Relaxed structures from a DFT study of these cases:
- Ga in place of one Ir atom in the top plane of the stepped Ir(211) surface
- Ga in place of one Ir atom 0.7 Å below the stepped Ir(211) surface
- Ga in place of one Ir atom 2.2 Å below the stepped Ir(211) surface
- Ga in place of one Ir atom 4.6 Å below the stepped Ir(211) surface

They can include metastable forms, forms that only their symmetry keeps from distorting, and reference structures, such as a clean host or a free molecule. Many lattices were held, and may come from another functional. Learned potentials proposed many of the starting structures, and made any amorphous part.

A slab (1 Ga and 55 Ir atoms), relaxed in rev-vdW-DF2 with the first 16 atoms held:
56
Lattice="8.6346 0 0 -1.7269 8.4602 0 0 0 23.7" pbc="T T F"
Ir 4.317 1.762 5.5
Ir 6.044 3.878 5.5
Ir -0.864 5.993 5.5
Ir 0.864 8.108 5.5
Ir 6.908 1.41 6.288
Ir 0 3.525 6.288
Ir 1.727 5.64 6.288
Ir 3.454 7.755 6.288
Ir 0.864 1.058 7.076
Ir 2.59 3.173 7.076
Ir 4.317 5.288 7.076
Ir 6.044 7.403 7.076
Ir 3.454 0.705 7.865
Ir 5.181 2.82 7.865
Ir 6.908 4.935 7.865
Ir 0 7.05 7.865
Ir 6.061 0.334 8.623
Ir 7.79 2.451 8.629
Ir 0.884 4.568 8.629
Ir 2.612 6.685 8.623
Ir 1.739 2.105 9.432
Ir 3.468 4.219 9.43
Ir 5.19 6.337 9.435
Ir -1.713 8.449 9.43
Ir 4.327 1.756 10.202
Ir 6.05 3.87 10.201
Ir -0.856 5.989 10.2
Ir 0.872 8.099 10.202
Ir 6.921 1.409 10.964
Ir 0 3.525 10.992
Ir 1.731 5.627 10.964
Ir 3.458 7.751 10.985
Ir 0.866 1.057 11.789
Ir 2.592 3.17 11.789
Ir 4.318 5.288 11.79
Ir 6.043 7.401 11.79
Ir 5.175 2.82 12.54
Ir 6.905 4.937 12.54
Ir -0.002 7.055 12.539
Ir 3.456 0.703 12.553
Ir 6.066 0.322 13.333
Ir 7.782 2.441 13.322
Ir 0.892 4.577 13.322
Ir 2.624 6.683 13.333
Ir 1.743 2.102 14.213
Ir 3.466 4.226 14.182
Ir 5.203 6.327 14.174
Ir -1.721 8.449 14.182
Ir 4.305 1.778 14.847
Ir 0.845 8.117 14.847
Ir 6.034 3.867 14.859
Ir -0.855 6.005 14.859
Ir 6.874 1.483 15.577
Ir -0.065 3.578 15.567
Ir 1.649 5.659 15.577
Ga 3.424 7.779 15.7

A slab (1 Ga and 55 Ir atoms), relaxed in rev-vdW-DF2 with the first 16 atoms held:
56
Lattice="8.6346 0 0 -1.7269 8.4602 0 0 0 23.7" pbc="T T F"
Ir 4.317 1.762 5.5
Ir 6.044 3.878 5.5
Ir -0.864 5.993 5.5
Ir 0.864 8.108 5.5
Ir 6.908 1.41 6.288
Ir 0 3.525 6.288
Ir 1.727 5.64 6.288
Ir 3.454 7.755 6.288
Ir 0.864 1.058 7.076
Ir 2.59 3.173 7.076
Ir 4.317 5.288 7.076
Ir 6.044 7.403 7.076
Ir 3.454 0.705 7.865
Ir 5.181 2.82 7.865
Ir 6.908 4.935 7.865
Ir 0 7.05 7.865
Ir 6.061 0.339 8.625
Ir 7.793 2.45 8.618
Ir 0.886 4.564 8.627
Ir 2.612 6.68 8.618
Ir 1.741 2.103 9.432
Ir 3.469 4.219 9.432
Ir 5.19 6.339 9.429
Ir -1.719 8.452 9.429
Ir 4.323 1.758 10.211
Ir 6.057 3.878 10.191
Ir -0.865 5.994 10.209
Ir 0.866 8.095 10.191
Ir 6.912 1.407 10.973
Ir 0.004 3.525 10.978
Ir 1.728 5.636 10.978
Ir 3.459 7.751 10.973
Ir 0.868 1.054 11.79
Ir 2.598 3.167 11.796
Ir 4.322 5.284 11.79
Ir 6.049 7.399 11.79
Ir 6.895 4.937 12.535
Ir -0.004 7.062 12.535
Ir 3.466 0.714 12.561
Ir 5.175 2.806 12.561
Ir 6.06 0.34 13.302
Ir 7.788 2.445 13.329
Ir 0.884 4.566 13.33
Ir 2.616 6.686 13.329
Ir 1.721 2.105 14.167
Ir 3.462 4.238 14.168
Ir 5.191 6.335 14.194
Ir -1.714 8.452 14.194
Ir 6.079 3.901 14.861
Ir -0.867 5.996 14.869
Ir 0.847 8.069 14.862
Ga 4.172 1.881 15.137
Ir 6.753 1.456 15.549
Ir 3.377 7.897 15.549
Ir -0.051 3.577 15.582
Ir 1.666 5.68 15.582

A slab (1 Ga and 55 Ir atoms), relaxed in rev-vdW-DF2 with the first 16 atoms held:
56
Lattice="8.6346 0 0 -1.7269 8.4602 0 0 0 23.7" pbc="T T F"
Ir 4.317 1.762 5.5
Ir 6.044 3.878 5.5
Ir -0.864 5.993 5.5
Ir 0.864 8.108 5.5
Ir 6.908 1.41 6.288
Ir 0 3.525 6.288
Ir 1.727 5.64 6.288
Ir 3.454 7.755 6.288
Ir 0.864 1.058 7.076
Ir 2.59 3.173 7.076
Ir 4.317 5.288 7.076
Ir 6.044 7.403 7.076
Ir 3.454 0.705 7.865
Ir 5.181 2.82 7.865
Ir 6.908 4.935 7.865
Ir 0 7.05 7.865
Ir 6.065 0.336 8.627
Ir 7.791 2.45 8.617
Ir 0.881 4.568 8.624
Ir 2.612 6.681 8.617
Ir 1.738 2.103 9.433
Ir 3.468 4.222 9.433
Ir 5.194 6.34 9.436
Ir -1.719 8.448 9.436
Ir 4.333 1.749 10.21
Ir 6.052 3.872 10.203
Ir -0.852 5.983 10.198
Ir 0.871 8.102 10.203
Ir 6.931 1.418 10.981
Ir 0.014 3.523 10.975
Ir 1.732 5.627 10.976
Ir 3.451 7.731 10.981
Ir 0.855 1.05 11.79
Ir 2.599 3.166 11.792
Ir 4.323 5.298 11.79
Ir 6.046 7.401 11.822
Ir 3.448 0.71 12.542
Ir 5.175 2.825 12.542
Ir 6.904 4.94 12.534
Ir -0.005 7.053 12.534
Ga 6.065 0.336 13.284
Ir 7.812 2.468 13.324
Ir 0.892 4.559 13.33
Ir 2.598 6.658 13.324
Ir 1.747 2.096 14.208
Ir 3.476 4.214 14.208
Ir 5.199 6.304 14.223
Ir -1.683 8.45 14.222
Ir 4.325 1.756 14.853
Ir 6.049 3.86 14.857
Ir -0.86 5.99 14.851
Ir 0.882 8.106 14.857
Ir 6.862 1.421 15.511
Ir 3.434 7.797 15.511
Ir -0.053 3.562 15.572
Ir 1.68 5.684 15.571

A slab (1 Ga and 55 Ir atoms), relaxed in rev-vdW-DF2 with the first 16 atoms held:
56
Lattice="8.6346 0 0 -1.7269 8.4602 0 0 0 23.7" pbc="T T F"
Ir 4.317 1.762 5.5
Ir 6.044 3.878 5.5
Ir -0.864 5.993 5.5
Ir 0.864 8.108 5.5
Ir 6.908 1.41 6.288
Ir 0 3.525 6.288
Ir 1.727 5.64 6.288
Ir 3.454 7.755 6.288
Ir 0.864 1.058 7.076
Ir 2.59 3.173 7.076
Ir 4.317 5.288 7.076
Ir 6.044 7.403 7.076
Ir 3.454 0.705 7.865
Ir 5.181 2.82 7.865
Ir 6.908 4.935 7.865
Ir 0 7.05 7.865
Ir 6.062 0.335 8.619
Ir 7.792 2.454 8.619
Ir 0.887 4.565 8.632
Ir 2.612 6.678 8.633
Ir 1.736 2.115 9.434
Ir 3.465 4.22 9.43
Ir 5.183 6.336 9.434
Ir -1.717 8.452 9.437
Ir 4.322 1.757 10.203
Ir 6.051 3.873 10.203
Ir -0.858 5.986 10.204
Ir 0.871 8.103 10.204
Ir 6.914 1.405 10.984
Ir -0.011 3.498 10.981
Ga 1.727 5.64 10.975
Ir 3.478 7.771 10.981
Ir 0.869 1.053 11.798
Ir 2.595 3.169 11.795
Ir 4.321 5.284 11.794
Ir 6.049 7.398 11.797
Ir 3.448 0.698 12.544
Ir 5.174 2.825 12.538
Ir 6.913 4.943 12.544
Ir -0.009 7.057 12.546
Ir 6.071 0.332 13.329
Ir 7.796 2.445 13.328
Ir 0.885 4.574 13.326
Ir 2.603 6.678 13.326
Ir 1.744 2.103 14.203
Ir 3.459 4.226 14.195
Ir 5.196 6.331 14.203
Ir -1.717 8.453 14.208
Ir 4.321 1.765 14.857
Ir 6.042 3.873 14.857
Ir -0.86 5.993 14.875
Ir 0.864 8.104 14.875
Ir 6.854 1.454 15.584
Ir -0.07 3.561 15.569
Ir 1.666 5.69 15.576
Ir 3.405 7.817 15.569
